Relaxed surfaces of PTe23Sn10In12Mg2 (Imm2)

Miller indices refer to the conventional cell with roughly a = 8.8 Å, b = 12.4 Å, c = 26.4 Å. A slab's termination, or an adsorbate's site, needn't be the most stable one. Unless it was free, the lattice is the bulk crystal's, which may come from another functional.

A (103) slab (24 In, 4 Mg, 2 P, 20 Sn and 46 Te atoms), relaxed in r2SCAN+rVV10 with the first 48 atoms held:
96
Lattice="12.3391 0 0 -6.1696 18.6444 0 0 0 24.0064" pbc="T T F"
Te 0 18.561 10.437
Sn 0 2.865 10.523
In 6.17 3.041 10.495
Te 3.11 3.13 10.492
Te 9.229 3.13 10.492
Te 0 6.198 10.503
In 3.064 6.242 10.548
Te 6.17 6.195 10.5
In 9.275 6.242 10.548
Te -3.088 9.344 10.519
Te 3.088 9.344 10.519
In 6.17 9.34 10.502
In -3.089 12.433 10.524
In 3.089 12.433 10.524
Te 6.17 12.418 10.509
Te -2.998 15.514 10.53
Te 2.998 15.514 10.53
Mg 0 15.555 10.521
Sn 6.17 15.797 10.506
Sn -3.28 18.637 10.512
Sn 3.28 18.637 10.512
P 6.17 18.638 10.514
In 0 9.298 10.558
Te 0 12.531 10.622
Sn -6.17 18.642 13.385
Te 0 15.451 13.548
Te 0 3.112 13.638
Sn 3.086 3.083 13.609
Te 6.17 3.071 13.597
Sn 9.253 3.083 13.609
In 0 6.247 13.603
Te 3.088 6.208 13.65
In 6.17 6.191 13.646
Te 9.252 6.208 13.65
Sn -3.072 9.331 13.642
Sn 3.072 9.331 13.642
Te 6.17 9.282 13.593
Te -2.998 12.434 13.604
Mg 0 12.425 13.645
Te 2.998 12.434 13.604
In -3.07 15.523 13.62
In 3.07 15.523 13.62
Te 6.17 15.518 13.614
In 0 18.613 13.561
Te 0 9.429 13.74
Te -3.059 18.61 13.65
Te 3.059 18.61 13.65
Sn 6.17 12.409 13.887
Te 6.17 2.943 7.331
Te 0 3.071 7.326
Te 3.115 6.151 7.34
Te 9.225 6.151 7.34
Te -3.073 12.438 7.34
Te 3.073 12.438 7.34
Te 3.182 0.026 7.365
Te 9.157 0.026 7.365
Te 0 9.325 7.399
Te 6.17 9.328 7.354
Te 6.17 15.51 7.405
In 3.106 3.095 7.513
In 9.233 3.095 7.513
Sn 0 6.175 7.538
In 6.17 6.164 7.521
Sn -3.08 9.32 7.546
Sn 3.08 9.32 7.546
Te 0 15.625 7.544
In 0 12.424 7.63
In 6.17 12.425 7.603
Sn -3.066 15.536 7.568
Sn 3.066 15.536 7.568
Mg 0 18.636 7.649
Sn 6.17 18.636 7.801
In 6.17 3.056 16.543
Mg 0 9.4 16.545
P 6.17 12.352 16.499
In 3.08 0.019 16.634
In 9.259 0.019 16.634
In 3.072 6.195 16.618
In 9.267 6.195 16.618
Sn 6.17 9.707 16.605
Sn -3.299 12.442 16.583
Te 0 12.408 16.571
Sn 3.299 12.442 16.583
In 0 15.496 16.55
Sn 6.17 15.537 16.589
In 0 3.138 16.729
Te -2.969 9.276 16.737
Te 2.969 9.276 16.737
Te 6.17 18.575 16.742
Te 6.17 6.024 16.775
Te 0 6.415 16.808
Te -3.045 15.573 16.811
Te 3.045 15.573 16.811
Te 6.17 0.042 16.883
Te 3.146 3.099 16.863
Te 9.193 3.099 16.863

A (103) slab (24 In, 4 Mg, 2 P, 20 Sn and 46 Te atoms), relaxed in r2SCAN+rVV10 with the first 48 atoms held:
96
Lattice="12.3391 0 0 -6.1696 18.6444 0 0 0 24.005" pbc="T T F"
Sn 0 18.605 10.118
Te 0 3.035 10.33
Sn 3.084 3.046 10.342
Sn 9.255 3.046 10.342
In 6.17 6.211 10.336
Te 0 9.246 10.327
Te -3.171 12.398 10.337
Te 3.171 12.398 10.337
Te 6.17 15.415 10.281
Te 0 15.481 10.347
In 6.17 18.577 10.294
Te 6.17 3.076 10.371
In 0 6.155 10.379
Te 3.082 6.172 10.383
Te 9.257 6.172 10.383
Sn 3.097 9.294 10.375
Sn 9.242 9.294 10.375
Mg 6.17 12.388 10.378
In -3.099 15.487 10.353
In 3.099 15.487 10.353
Te -3.11 18.574 10.383
Te 3.11 18.574 10.383
Te 6.17 9.392 10.473
Sn 0 12.373 10.62
Te 6.17 12.298 13.385
In 6.17 15.422 13.443
Te -3.11 15.511 13.44
Te 3.11 15.511 13.44
Te 6.17 18.576 13.448
In 6.17 3.034 13.506
In 0 3.077 13.45
Te 3.082 3.081 13.467
Te 9.257 3.081 13.467
Te 0 6.155 13.457
In 3.08 6.17 13.472
In 9.259 6.17 13.472
Te 3.171 9.25 13.478
Mg 6.17 9.292 13.469
Te 9.168 9.25 13.478
Sn 0 9.533 13.454
Sn -2.89 12.373 13.46
P 0 12.375 13.462
Sn 2.89 12.373 13.46
Sn 0 15.246 13.471
In -3.064 18.623 13.496
Te 0 18.579 13.451
In 3.064 18.623 13.496
Te 6.17 6.268 13.57
Te 0 6.193 7.134
Te 3.12 9.344 7.108
Te 9.219 9.344 7.108
Te 3.066 3.088 7.247
Te 9.273 3.088 7.247
Te 6.17 6.291 7.229
Te 0 12.412 7.204
Te -3.199 15.416 7.164
Te 3.199 15.416 7.164
In 0 9.334 7.319
Te 6.17 12.496 7.35
Te 6.17 18.492 7.319
Sn 6.17 2.662 7.405
In 0 3.061 7.356
In 3.096 6.229 7.391
In 9.244 6.229 7.391
In 6.17 9.314 7.434
In -3.076 12.38 7.379
In 3.076 12.38 7.379
Sn 0 15.583 7.361
Sn -2.868 18.556 7.398
Sn 2.868 18.556 7.398
Mg 6.17 15.524 7.462
P 0 18.613 7.482
Sn 0 12.334 16.157
Sn 3.091 3.084 16.447
Sn 9.248 3.084 16.447
Mg 6.17 6.171 16.368
In 3.109 9.275 16.443
In 9.23 9.275 16.443
In 6.17 12.316 16.358
Sn -3.101 15.489 16.404
Sn 3.101 15.489 16.404
In 0 18.583 16.416
In 6.17 18.56 16.37
Sn 0 6.172 16.45
Te 6.17 9.195 16.529
Te 0 15.427 16.537
Te 0 2.965 16.56
Te 6.17 3.21 16.582
Te 3.195 6.234 16.635
Te 9.144 6.234 16.635
Te 0 9.257 16.635
Te -3.102 12.323 16.635
Te 3.102 12.323 16.635
Te 6.17 15.449 16.61
Te -3.105 18.584 16.659
Te 3.105 18.584 16.659

A (010) slab (24 In, 4 Mg, 2 P, 20 Sn and 46 Te atoms), relaxed in r2SCAN+rVV10 with the first 48 atoms held:
96
Lattice="8.7976 0 0 0 26.3413 0 0 0 23.7893" pbc="T T F"
Te 0 0.117 10.45
Te 4.399 0.112 10.45
Mg 2.187 2.182 10.45
Mg 6.61 2.182 10.45
Te 0 4.231 10.45
Te 4.399 4.247 10.45
In 2.155 6.575 10.45
In 6.643 6.575 10.45
Te 0 8.805 10.45
Te 4.399 8.765 10.45
Sn 2.373 11.145 10.45
Sn 6.424 11.145 10.45
Te 0 13.19 10.45
P 4.399 13.179 10.45
Sn 2.393 15.192 10.45
Sn 6.405 15.192 10.45
Te 0 17.577 10.45
Te 4.399 17.609 10.45
In 2.174 19.756 10.45
In 6.623 19.756 10.45
Te 0 21.994 10.45
Te 4.399 21.98 10.45
In 2.17 24.211 10.45
In 6.628 24.211 10.45
Sn 4.399 13.182 13.34
Te 2.223 2.204 13.448
Te 6.574 2.204 13.448
In 4.399 0.011 13.52
Sn 0 4.37 13.522
In 4.399 4.385 13.539
Te 2.216 6.57 13.537
Te 6.582 6.57 13.537
In 0 8.741 13.513
Sn 4.399 8.807 13.536
In 0 13.181 13.549
Sn 4.399 17.54 13.547
In 0 17.556 13.53
Te 2.183 19.741 13.532
Te 6.614 19.741 13.532
Sn 0 21.977 13.533
Te 2.235 24.15 13.509
Te 6.562 24.15 13.509
Te 2.163 10.979 13.56
Te 6.634 10.979 13.56
Te 2.176 15.375 13.621
Te 6.622 15.375 13.621
In 4.399 21.912 13.556
Sn 0 0.011 13.729
Te 2.202 6.547 7.284
Te 6.596 6.547 7.284
Te 2.185 11.013 7.25
Te 6.612 11.013 7.25
Te 2.172 15.388 7.274
Te 6.625 15.388 7.274
Te 2.188 19.796 7.29
Te 6.61 19.796 7.29
Te 2.28 24.191 7.281
Te 6.518 24.191 7.281
Te 2.286 2.173 7.409
Te 6.512 2.173 7.409
Sn 0 0.047 7.502
Sn 0 4.39 7.499
In 4.399 4.436 7.538
In 0 8.807 7.499
Sn 4.399 8.814 7.491
In 0 13.179 7.503
In 0 17.54 7.521
Sn 4.399 17.56 7.489
Sn 0 21.961 7.49
In 4.399 21.964 7.523
In 4.399 26.329 7.553
Sn 4.399 13.164 7.739
P 0 0.075 16.349
In 2.238 6.613 16.435
In 6.559 6.613 16.435
Sn 1.924 1.904 16.465
Sn 6.874 1.904 16.465
Mg 2.209 15.287 16.47
Mg 6.589 15.287 16.47
Sn 2.16 24.131 16.508
Sn 6.638 24.131 16.508
Te 4.399 0.091 16.556
Te 0 4.563 16.624
Te 4.399 4.622 16.639
In 2.203 11.041 16.624
In 6.595 11.041 16.624
Te 0 17.246 16.629
In 2.2 19.59 16.644
In 6.598 19.59 16.644
Te 0 21.964 16.557
Te 4.399 22.024 16.558
Te 4.399 8.734 16.737
Te 0 13.295 16.73
Te 4.399 13.281 16.655
Te 4.399 17.25 16.663
Te 0 8.634 16.754

A (101) slab (24 In, 4 Mg, 2 P, 20 Sn and 46 Te atoms), relaxed in r2SCAN+rVV10 with the first 32 atoms held:
96
Lattice="12.3391 0 0 -6.1696 13.8858 0 0 0 29.7194" pbc="T T F"
Sn 6.17 8.546 12.64
Te 6.17 1.337 12.755
Te 0 1.392 12.773
Sn 3.086 1.352 12.76
Sn 9.253 1.352 12.76
Te -2.998 8.304 12.788
Mg 0 8.337 12.762
Te 2.998 8.304 12.788
Sn 6.17 12.379 13.941
In 0 12.432 14.111
In 3.089 5.546 14.161
Te 6.17 5.526 14.154
In 9.25 5.546 14.161
Te 0 5.678 14.205
Te -3.059 12.469 14.192
Te 3.059 12.469 14.192
Te 3.088 2.782 15.54
In 6.17 2.771 15.526
Te 9.252 2.782 15.54
Te 0 9.599 15.515
In -3.07 9.695 15.547
In 3.07 9.695 15.547
Te 6.17 9.687 15.544
In 0 2.758 15.595
Te -2.998 6.926 16.916
Te 2.998 6.926 16.916
Te 0 13.842 16.932
Te 6.17 13.846 16.933
In 3.064 0.021 16.953
In 9.275 0.021 16.953
Mg 0 6.936 16.957
Sn 6.17 7.03 17.179
Te 2.739 5.557 7.051
In 6.17 5.562 7.073
Te 9.6 5.557 7.051
Te 6.17 12.485 7.113
Te 0 12.356 7.183
In -3.091 12.424 7.312
In 3.091 12.424 7.312
In 0 5.307 7.8
Te 6.17 2.767 8.533
Te -2.956 9.66 8.515
Te 2.956 9.66 8.515
In 3.081 2.955 8.623
In 9.258 2.955 8.623
Te 0 2.596 8.662
Sn 6.17 9.941 8.789
Mg 0 9.988 8.809
Sn 3.081 6.909 9.792
Sn 9.258 6.909 9.792
In 0 13.827 9.773
Te 6.17 6.808 9.916
Te 0 7.177 10.03
Sn 6.17 13.543 9.958
Te -3.035 13.878 9.979
Te 3.035 13.878 9.979
Sn -3.257 11.03 11.241
Sn 3.257 11.03 11.241
In 6.17 4.116 11.329
P 6.17 11.036 11.274
In 0 4.097 11.425
Te 3.1 4.156 11.399
Te 9.24 4.156 11.399
Te 0 11.031 11.443
Te 0 4.245 18.266
Te -3.045 11.147 18.355
In 0 11.059 18.421
Te 3.045 11.147 18.355
Sn 3.06 4.202 18.45
Te 6.17 4.196 18.523
Sn 9.279 4.202 18.45
Sn 6.17 10.889 18.531
Te 0 8.175 19.629
Te 3.068 1.329 19.694
Te 9.271 1.329 19.694
P 6.17 8.429 19.654
In 0 1.339 19.815
In 6.17 1.319 19.834
Sn -3.283 8.318 19.822
Sn 3.283 8.318 19.822
Mg 0 5.309 20.896
Te 0 12.466 21.137
Sn 6.17 5.447 21.219
Te 2.926 5.608 21.181
Te 9.413 5.608 21.181
Sn -3.071 12.211 21.16
Sn 3.071 12.211 21.16
Te 6.17 12.361 21.226
Sn 6.17 9.487 22.091
In 3.075 2.806 22.307
In 9.264 2.806 22.307
In 0 9.629 22.307
Te 0 2.849 22.432
Te 6.17 2.727 22.514
Te -3.088 9.596 22.532
Te 3.088 9.596 22.532

A (001) slab (12 In, 2 Mg, 1 P, 10 Sn and 23 Te atoms), relaxed in r2SCAN+rVV10 with the first 24 atoms held:
48
Lattice="8.7976 0 0 0 12.3391 0 0 0 27.5545" pbc="T T F"
Te 0 0 11.541
Te 4.399 0 11.573
Sn 0 3.097 11.609
In 4.399 3.08 11.594
Sn 0 9.242 11.609
In 4.399 9.259 11.594
Te 0 6.17 11.748
Te 4.399 6.17 11.733
Te 2.223 3.171 13.775
Te 6.574 3.171 13.775
Mg 2.187 6.17 13.797
Mg 6.61 6.17 13.797
Te 2.223 9.168 13.775
Te 6.574 9.168 13.775
Sn 2.006 0 13.958
Sn 6.792 0 13.958
Te 0 6.17 15.862
Te 4.399 6.17 15.867
P 0 0 15.97
Te 4.399 0 15.96
Sn 0 2.89 15.968
In 4.399 3.099 15.968
In 4.399 9.24 15.968
Sn 0 9.449 15.968
Te 0 0 7.25
Te 0 6.17 7.165
In 0 3.11 7.514
In 0 9.229 7.514
In 2.094 0 9.438
In 6.704 0 9.438
Te 2.343 3.054 9.37
Te 6.455 3.054 9.37
In 2.053 6.17 9.409
In 6.745 6.17 9.409
Te 2.343 9.285 9.37
Te 6.455 9.285 9.37
Sn 1.875 0 17.962
Sn 6.923 0 17.962
In 2.008 6.17 18.075
In 6.789 6.17 18.075
Te 2.248 3.113 18.215
Te 6.549 3.113 18.215
Te 2.248 9.226 18.215
Te 6.549 9.226 18.215
Sn 0 3.122 20.137
Sn 0 9.217 20.137
Te 0 0 20.265
Te 0 6.17 20.306

A (011) slab (12 In, 2 Mg, 1 P, 10 Sn and 23 Te atoms), relaxed in r2SCAN+rVV10 with the first 16 atoms held:
48
Lattice="8.7976 0 0 4.3988 14.5441 0 0 0 24.671" pbc="T T F"
Te 4.399 0.017 10.969
P 8.798 0.008 10.973
Te 2.216 7.257 10.981
Te 6.582 7.257 10.981
Sn 6.424 12.709 11.836
Sn 11.171 12.709 11.836
In 4.399 5.278 11.906
Sn 8.798 5.271 11.928
Te 4.399 10.555 12.845
Te 8.798 10.59 12.829
Te 2.223 3.341 12.914
Te 6.574 3.341 12.914
Sn 8.798 1.236 13.589
In 4.399 1.325 13.779
In 6.643 8.572 13.774
In 10.953 8.572 13.774
Te 4.399 7.66 7.153
Te 2.218 0.473 7.269
Te 6.579 0.473 7.269
Te 8.798 7.516 7.31
In 8.798 13.385 8.311
In 2.29 6.024 8.363
In 6.508 6.024 8.363
Sn 4.399 13.423 8.451
Te 4.399 3.989 9.083
Te 6.737 11.153 9.065
Te 10.858 11.153 9.065
Te 8.798 3.977 9.153
Sn 4.399 9.241 9.649
In 8.798 9.162 9.814
Sn 2.014 1.771 9.92
Sn 6.784 1.771 9.92
Te 6.629 13.937 14.812
Te 10.966 13.937 14.812
Te 4.399 6.48 14.895
Te 8.798 6.497 15.004
In 8.798 11.81 15.43
Mg 2.215 4.47 15.501
Mg 6.583 4.47 15.501
Sn 4.399 11.846 15.459
Te 4.399 2.774 16.524
Te 8.798 2.891 16.565
Te 6.708 9.943 16.688
Te 10.887 9.943 16.688
Sn 8.798 8.045 17.477
In 4.399 8.015 17.586
In 2.116 0.888 17.669
In 6.682 0.888 17.669

A (013) slab (24 In, 4 Mg, 2 P, 20 Sn and 46 Te atoms), relaxed in r2SCAN+rVV10 with the first 36 atoms held:
96
Lattice="8.7976 0 0 4.3988 22.7165 0 0 0 28.6481" pbc="T T F"
Te 4.399 15.146 12.436
Te 8.798 15.148 12.432
Te 2.183 3.711 12.538
Te 6.614 3.711 12.538
Te 4.399 7.522 12.508
Te 8.798 7.499 12.54
Te 2.235 11.317 12.539
Te 6.562 11.317 12.539
Te 6.574 18.801 12.47
Te 11.021 18.801 12.47
Te 4.399 22.662 12.515
Te 8.798 22.68 12.488
Sn 4.399 2.448 14.34
In 8.798 2.443 14.318
In 2.244 6.23 14.324
In 6.554 6.23 14.324
In 4.399 9.982 14.336
Sn 8.798 10.038 14.295
In 6.628 13.845 14.263
In 10.968 13.845 14.263
In 4.399 17.588 14.299
Sn 8.798 17.759 14.42
Sn 6.792 21.279 14.458
Sn 10.804 21.279 14.458
Te 2.176 1.252 16.147
Te 6.622 1.252 16.147
Te 2.183 8.742 16.118
Te 6.614 8.742 16.118
Te 4.399 12.552 16.081
Te 8.798 12.56 16.07
Te 6.562 16.302 16.087
Te 11.033 16.302 16.087
Te 4.399 20.118 16.089
P 8.798 20.112 16.097
Te 4.399 4.87 16.234
Te 8.798 4.88 16.221
In 11.081 18.781 7.223
In 8.78 22.631 7.173
Sn 8.806 15.016 7.316
Sn 8.795 7.836 7.521
Sn 6.898 11.177 7.492
Sn 10.705 11.165 7.49
Te 2.159 6.299 8.833
Te 6.64 6.306 8.841
Te 4.41 10.103 8.827
Te 6.61 13.802 8.858
Te 10.998 13.775 8.85
Te 8.786 2.419 8.98
Te 8.811 17.361 9.037
Te 11.064 21.425 9.016
Te 6.509 21.456 9.042
P 8.795 10.059 9.097
Te 4.405 2.343 9.159
Te 4.382 17.543 9.16
Sn 8.801 4.941 10.479
In 2.079 1.213 10.607
Sn 8.766 20.284 10.627
In 6.715 1.265 10.673
In 4.393 4.948 10.745
Sn 2.11 8.684 10.674
Sn 6.689 8.689 10.674
Sn 8.8 12.536 10.728
Mg 6.589 16.417 10.716
Mg 11.011 16.442 10.699
In 4.409 20.035 10.684
In 4.398 12.486 10.784
Sn 6.823 18.974 17.727
In 4.397 22.653 17.782
Sn 10.971 18.823 17.927
Sn 8.812 22.519 17.937
Mg 2.215 3.771 17.983
Mg 6.587 3.775 17.984
In 2.26 11.154 17.969
In 6.484 11.182 18.03
Sn 8.761 14.886 17.995
In 4.408 15.075 17.965
In 8.784 7.374 18.1
Sn 4.394 7.502 18.1
Te 8.802 2.348 19.546
Te 4.405 2.447 19.494
Te 8.778 10.048 19.462
Te 4.405 17.538 19.5
Te 6.645 6.149 19.631
Te 2.138 6.151 19.619
Te 4.363 10.034 19.632
Te 6.546 13.675 19.574
Te 11.018 13.707 19.6
Te 6.56 21.346 19.735
Te 11.07 21.343 19.747
Te 8.769 17.69 19.772
Sn 8.804 20.193 21.242
In 11.147 16.327 21.428
In 2.297 1.299 21.469
In 6.519 1.309 21.472
In 8.797 4.894 21.506
In 8.778 12.467 21.488

A (103) slab (24 In, 4 Mg, 2 P, 20 Sn and 46 Te atoms), relaxed in RPBE with the first 48 atoms held:
96
Lattice="12.6707 0 0 -6.3353 19.1625 0 0 0 24.2722" pbc="T T F"
Te 0 19.062 10.447
Sn 0 3.011 10.547
In 6.335 3.117 10.52
Te 3.178 3.198 10.52
Te 9.493 3.198 10.52
Te 0 6.319 10.479
Te 6.335 6.379 10.538
Te 3.198 9.607 10.533
In 6.335 9.609 10.529
Te 9.473 9.607 10.533
Te 6.335 12.695 10.467
Te -3.078 15.953 10.531
Mg 0 16.007 10.547
Te 3.078 15.953 10.531
Sn 6.335 16.325 10.526
P 6.335 19.128 10.512
Sn -3.384 19.153 10.538
Sn 3.384 19.153 10.538
In 3.146 6.419 10.579
In 9.525 6.419 10.579
In 0 9.595 10.598
In -3.167 12.79 10.562
In 3.167 12.79 10.562
Te 0 12.943 10.715
Sn 0 0.004 13.557
Te 0 15.874 13.641
Te 0 3.164 13.706
Sn 3.165 3.174 13.717
Te 6.335 3.179 13.722
Sn 9.506 3.174 13.717
Te 6.335 9.539 13.694
Te -3.078 12.763 13.725
Te 3.078 12.763 13.725
Te 6.335 15.932 13.699
In -3.152 15.958 13.725
In 3.152 15.958 13.725
Te -3.158 19.14 13.745
In 0 19.139 13.664
Te 3.158 19.14 13.745
In 0 6.443 13.755
Te 3.198 6.378 13.766
In 6.335 6.374 13.768
Te 9.473 6.378 13.766
Sn -3.144 9.606 13.761
Sn 3.144 9.606 13.761
Mg 0 12.779 13.778
Te 0 9.745 13.9
Sn 6.335 12.758 14.097
Te 0 3.097 7.244
Te -3.223 12.757 7.245
Te 3.223 12.757 7.245
Te 6.335 2.93 7.255
Te 3.181 6.313 7.271
Te 9.49 6.313 7.271
Te 0 9.51 7.301
Te 6.335 9.649 7.281
Te 6.335 15.918 7.334
Te -3.078 19.128 7.336
Te 3.078 19.128 7.336
In 6.335 6.385 7.443
In 3.189 3.187 7.458
In 9.482 3.187 7.458
Sn 0 6.381 7.48
Sn -3.16 9.62 7.511
Sn 3.16 9.62 7.511
Sn -3.15 15.988 7.532
Sn 3.15 15.988 7.532
Te 0 16.122 7.512
In 0 12.792 7.557
In 6.335 12.795 7.558
Mg 0 19.147 7.634
Sn 0 0.014 7.782
In 6.335 3.129 16.702
Mg 0 9.681 16.723
Te 0 12.731 16.747
P 6.335 12.679 16.725
Sn -3.396 12.781 16.742
Sn 3.396 12.781 16.742
Sn 6.335 16.06 16.733
In 3.188 0.009 16.799
In 9.483 0.009 16.799
In 3.143 6.384 16.815
In 9.528 6.384 16.815
Sn 6.335 10.021 16.755
In 0 15.911 16.752
Te -3.055 9.578 16.918
Te 3.055 9.578 16.918
Te 6.335 19.083 16.884
Te 3.269 3.184 17.04
Te 9.402 3.184 17.04
In 0 3.305 16.952
Te 6.335 6.136 16.975
Te -3.154 16.002 17.025
Te 3.154 16.002 17.025
Te 6.335 0.101 17.129
Te 0 6.702 17.098

A (103) slab (24 In, 4 Mg, 2 P, 20 Sn and 46 Te atoms), relaxed in RPBE with the first 49 atoms held:
96
Lattice="12.6707 0 0 -6.3353 19.1625 0 0 0 24.2722" pbc="T T F"
Te 6.335 2.93 6.005
Te 0 3.097 5.994
Te 3.181 6.313 6.021
Te 9.49 6.313 6.021
Te 6.335 9.649 6.031
Te -3.223 12.757 5.995
Te 3.223 12.757 5.995
Te 0 9.51 6.051
Te 6.335 15.918 6.084
Te -3.078 19.128 6.086
Te 3.078 19.128 6.086
In 3.189 3.187 6.208
In 9.482 3.187 6.208
Sn 0 6.381 6.23
In 6.335 6.385 6.193
Sn -3.16 9.62 6.261
Sn 3.16 9.62 6.261
In 0 12.792 6.307
In 6.335 12.795 6.308
Sn -3.15 15.988 6.282
Sn 3.15 15.988 6.282
Te 0 16.122 6.262
Mg 0 19.147 6.384
Sn 0 0.014 6.532
Te 0 6.319 9.229
Te 6.335 12.695 9.217
Te 0 19.062 9.197
Sn 0 3.011 9.297
In 6.335 3.117 9.27
Te 3.178 3.198 9.27
Te 9.493 3.198 9.27
In 3.146 6.419 9.329
Te 6.335 6.379 9.288
In 9.525 6.419 9.329
In 0 9.595 9.348
Te 3.198 9.607 9.283
In 6.335 9.609 9.279
Te 9.473 9.607 9.283
In -3.167 12.79 9.312
In 3.167 12.79 9.312
Te -3.078 15.953 9.281
Mg 0 16.007 9.297
Te 3.078 15.953 9.281
Sn 6.335 16.325 9.276
P 6.335 19.128 9.262
Sn -3.384 19.153 9.288
Sn 3.384 19.153 9.288
Te 0 12.943 9.465
Sn 0 0.004 12.307
Te 0 3.168 12.542
Te 6.335 3.17 12.531
Te 0 15.818 12.45
Te -3.159 19.117 12.535
Te 3.159 19.117 12.535
Te 3.184 6.375 12.579
Te 9.486 6.375 12.579
Te 0 9.794 12.602
Te 6.335 15.905 12.641
In 0 19.114 12.635
Te 6.335 9.483 12.687
Te -3.062 12.792 12.697
Te 3.062 12.792 12.697
Sn 3.142 3.178 12.772
Sn 9.528 3.178 12.772
In 6.335 6.338 12.841
In 0 6.47 12.87
Sn -3.133 9.602 12.887
Sn 3.133 9.602 12.887
Sn 6.335 12.705 12.949
In -3.129 15.969 12.908
In 3.129 15.969 12.908
Mg 0 12.784 12.963
In 6.335 3.115 15.495
Mg 0 9.722 15.484
In 3.157 0.011 15.6
In 9.513 0.011 15.6
In 3.143 6.389 15.646
In 9.528 6.389 15.646
P 6.335 12.689 15.596
In 0 15.887 15.625
Sn 6.335 16.06 15.642
Sn 6.335 10.032 15.696
Sn -3.428 12.783 15.682
Sn 3.428 12.783 15.682
Te 6.335 19.103 15.709
In 0 3.255 15.782
Te 0 12.699 15.846
Te 3.274 3.177 15.902
Te 9.397 3.177 15.902
Te -3.029 9.578 15.916
Te 3.029 9.578 15.916
Te 6.335 0.136 15.962
Te 6.335 6.085 15.954
Te 0 6.752 16.01
Te -3.154 16.017 16.017
Te 3.154 16.017 16.017

A (103) slab (24 In, 4 Mg, 2 P, 20 Sn and 46 Te atoms), relaxed in RPBE with the first 49 atoms held:
96
Lattice="12.6707 0 0 -6.3353 19.1625 0 0 0 24.2722" pbc="T T F"
Te 6.335 0.101 5.893
Te 0 6.702 5.924
Te 3.269 3.184 5.982
Te 9.402 3.184 5.982
Te 6.335 6.136 6.047
Te -3.154 16.002 5.997
Te 3.154 16.002 5.997
In 0 3.305 6.07
Te -3.055 9.578 6.104
Te 3.055 9.578 6.104
Te 6.335 19.083 6.138
In 3.188 0.009 6.223
In 9.483 0.009 6.223
In 3.143 6.384 6.207
In 9.528 6.384 6.207
In 6.335 3.129 6.32
Mg 0 9.681 6.299
Sn 6.335 10.021 6.267
Te 0 12.731 6.275
P 6.335 12.679 6.297
Sn -3.396 12.781 6.28
Sn 3.396 12.781 6.28
In 0 15.911 6.27
Sn 6.335 16.06 6.289
Sn 6.335 12.758 8.925
Te 0 9.745 9.123
Mg 0 12.779 9.244
Te 0 3.164 9.316
Sn 3.165 3.174 9.306
Te 6.335 3.179 9.301
Sn 9.506 3.174 9.306
In 0 6.443 9.268
Te 3.198 6.378 9.256
In 6.335 6.374 9.254
Te 9.473 6.378 9.256
Te 6.335 9.539 9.328
Sn -3.144 9.606 9.261
Sn 3.144 9.606 9.261
Te -3.078 12.763 9.297
Te 3.078 12.763 9.297
Te 6.335 15.932 9.323
In -3.152 15.958 9.297
In 3.152 15.958 9.297
Te -3.158 19.14 9.277
Te 3.158 19.14 9.277
Te 0 15.874 9.381
In 0 19.139 9.358
Sn 0 0.004 9.465
Te 0 12.943 12.307
Te 3.199 3.162 12.548
Te 9.472 3.162 12.548
Te 6.335 6.374 12.542
Te 6.335 12.653 12.543
Te 0 19.014 12.509
Te -3.074 15.913 12.63
Te 3.074 15.913 12.63
Te 0 6.3 12.689
Te 3.214 9.541 12.665
Te 9.457 9.541 12.665
P 6.335 19.093 12.711
Sn 0 2.887 12.754
In 3.17 6.345 12.85
In 9.501 6.345 12.85
In 0 9.574 12.764
In -3.155 12.739 12.816
In 3.155 12.739 12.816
Mg 0 15.994 12.789
Sn 6.335 16.269 12.829
Sn -3.363 19.118 12.772
Sn 3.363 19.118 12.772
In 6.335 3.118 12.864
In 6.335 9.565 12.909
Mg 0 19.096 15.365
Sn 6.335 19.131 15.415
In 0 12.779 15.544
In 6.335 12.778 15.473
In 3.194 3.152 15.639
In 9.477 3.152 15.639
Sn -3.135 15.956 15.623
Sn 3.135 15.956 15.623
Sn 0 6.384 15.675
In 6.335 6.416 15.687
Sn -3.147 9.562 15.679
Sn 3.147 9.562 15.679
Te 0 16.139 15.74
Te -3.054 19.086 15.83
Te 3.054 19.086 15.83
Te 6.335 2.844 15.949
Te 0 3.059 15.887
Te -3.247 12.717 15.945
Te 3.247 12.717 15.945
Te 6.335 15.861 15.882
Te 3.179 6.279 15.986
Te 9.492 6.279 15.986
Te 0 9.487 15.957
Te 6.335 9.66 15.987
